Relaxed crystal structures

HfZrO2 (P321), relaxed in r2SCAN:
{"group": "P321", "cell": {"a": 5.247, "c": 6.37}, "sites": [["Zr", "1a", 0, 0, 0], ["Hf", "1b", 0, 0, 0.5], ["Zr", "2d", "1/3", "2/3", 0.2496], ["Hf", "2d", "1/3", "2/3", 0.7506], ["O", "3e", 0.4093, 0, 0], ["O", "3f", 0.4039, 0, 0.5]]}

HfZrO2 (P31m), relaxed in r2SCAN:
{"group": "P31m", "cell": {"a": 5.247, "c": 6.37}, "sites": [["Zr", "1a", 0, 0, 0], ["Hf", "1a", 0, 0, 0.5094], ["Zr", "2b", "1/3", "2/3", 0.2537], ["Hf", "2b", "1/3", "2/3", 0.7547], ["O", "3c", 0.4093, 0, 0.9995], ["O", "3c", 0.404, 0, 0.5088]]}

HfZrO2 (P-6), relaxed in r2SCAN:
{"group": "P-6", "cell": {"a": 5.255, "c": 6.368}, "sites": [["Hf", "2g", 0, 0, 0.2475], ["Hf", "1c", "1/3", "2/3", 0], ["Zr", "1d", "1/3", "2/3", 0.5], ["Zr", "1e", "2/3", "1/3", 0], ["Zr", "1f", "2/3", "1/3", 0.5], ["O", "6l", 0.4004, 0.9969, 0.2477]]}

ZrTiO2 (P31m), relaxed in r2SCAN:
{"group": "P31m", "cell": {"a": 5.139, "c": 6.071}, "sites": [["Zr", "1a", 0, 0, 0.988], ["Ti", "1a", 0, 0, 0.4939], ["Zr", "2b", "1/3", "2/3", 0.2459], ["Ti", "2b", "1/3", "2/3", 0.7402], ["O", "3c", 0.4098, 0, 0.9784], ["O", "3c", 0.3916, 0, 0.5068]]}
